Relaxed crystal structures

Al4BiSb3 (P-43m), relaxed in r2SCAN+rVV10:
{"group": "P-43m", "cell": {"a": 6.202}, "sites": [["Bi", "1a", 0, 0, 0], ["Sb", "3c", 0, 0.5, 0.5], ["Al", "4e", 0.2531, 0.2531, 0.2531]]}

La4BiAs3 (I4/mmm), relaxed in r2SCAN+rVV10:
{"group": "I4/mmm", "cell": {"a": 6.304, "c": 12.561}, "sites": [["Bi", "2a", 0, 0, 0], ["La", "4c", 0, 0.5, 0], ["La", "4e", 0, 0, 0.2594], ["As", "2b", 0, 0, 0.5], ["As", "4d", 0, 0.5, 0.25]]}

Ba4Ge3Bi (Amm2), relaxed in r2SCAN+rVV10:
{"group": "Amm2", "cell": {"a": 9.032, "b": 5.109, "c": 12.175}, "sites": [["Bi", "2a", 0, 0, 0.075], ["Ge", "2b", 0.5, 0, 0.0537], ["Ge", "4c", 0.2739, 0, 0.924], ["Ba", "2a", 0, 0, 0.3691], ["Ba", "2b", 0.5, 0, 0.3519], ["Ba", "4c", 0.2666, 0, 0.6326]]}

Th4Ge3Bi (I4/mmm), relaxed in r2SCAN+rVV10:
{"group": "I4/mmm", "cell": {"a": 6.189, "c": 12.336}, "sites": [["Bi", "2a", 0, 0, 0], ["Th", "4c", 0, 0.5, 0], ["Th", "4e", 0, 0, 0.2599], ["Ge", "2b", 0, 0, 0.5], ["Ge", "4d", 0, 0.5, 0.25]]}

Th4Si3Bi (R-3m), relaxed in r2SCAN+rVV10:
{"group": "R-3m", "cell": {"a": 4.329, "c": 42.918}, "sites": [["Bi", "3a", 0, 0, 0], ["Si", "3b", 0, 0, 0.5], ["Si", "6c", 0, 0, 0.2471], ["Th", "6c", 0, 0, 0.1275], ["Th", "6c", 0, 0, 0.3824]]}

Al4BiSb3 (Pmn21), relaxed in r2SCAN+rVV10:
{"group": "Pmn2_1", "cell": {"a": 8.742, "b": 7.565, "c": 7.207}, "sites": [["Bi", "2a", 0, 0.8336, 0.5], ["Sb", "2a", 0, 0.1687, -0.0006], ["Sb", "4b", 0.2503, 0.3337, 0.4993], ["Al", "2a", 0, 0.8351, 0.8803], ["Al", "2a", 0, 0.1731, 0.3706], ["Al", "4b", 0.2459, 0.3361, 0.8706]]}

Th4Ge3Bi (Pm-3m), relaxed in r2SCAN+rVV10:
{"group": "Pm-3m", "cell": {"a": 6.185}, "sites": [["Bi", "1a", 0, 0, 0], ["Ge", "3c", 0, 0.5, 0.5], ["Th", "1b", 0.5, 0.5, 0.5], ["Th", "3d", 0.5, 0, 0]]}

Th4Ge3Bi (Pmmm), relaxed in r2SCAN+rVV10:
{"group": "Pmmm", "cell": {"a": 4.345, "b": 8.778, "c": 6.187}, "sites": [["Bi", "1a", 0, 0, 0], ["Ge", "1e", 0, 0.5, 0], ["Ge", "2p", 0.5, 0.2496, 0.5], ["Th", "2o", 0.5, 0.2692, 0], ["Th", "1c", 0, 0, 0.5], ["Th", "1g", 0, 0.5, 0.5]]}

Th4Ge3Bi (R-3m), relaxed in r2SCAN+rVV10:
{"group": "R-3m", "cell": {"a": 4.35, "c": 43.052}, "sites": [["Bi", "3a", 0, 0, 0], ["Ge", "3b", 0, 0, 0.5], ["Ge", "6c", 0, 0, 0.2475], ["Th", "6c", 0, 0, 0.1274], ["Th", "6c", 0, 0, 0.3819]]}

Th4Ge3Bi (Cmcm), relaxed in r2SCAN+rVV10:
{"group": "Cmcm", "cell": {"a": 4.259, "b": 46.611, "c": 4.446}, "sites": [["Ge", "4c", 0, 0.0224, 0.25], ["Ge", "4c", 0, 0.4036, 0.25], ["Ge", "4c", 0, 0.6418, 0.25], ["Th", "4c", 0, 0.4683, 0.25], ["Th", "4c", 0, 0.0868, 0.25], ["Th", "4c", 0, 0.8501, 0.25], ["Th", "4c", 0, 0.7057, 0.25], ["Bi", "4c", 0, 0.7785, 0.25]]}
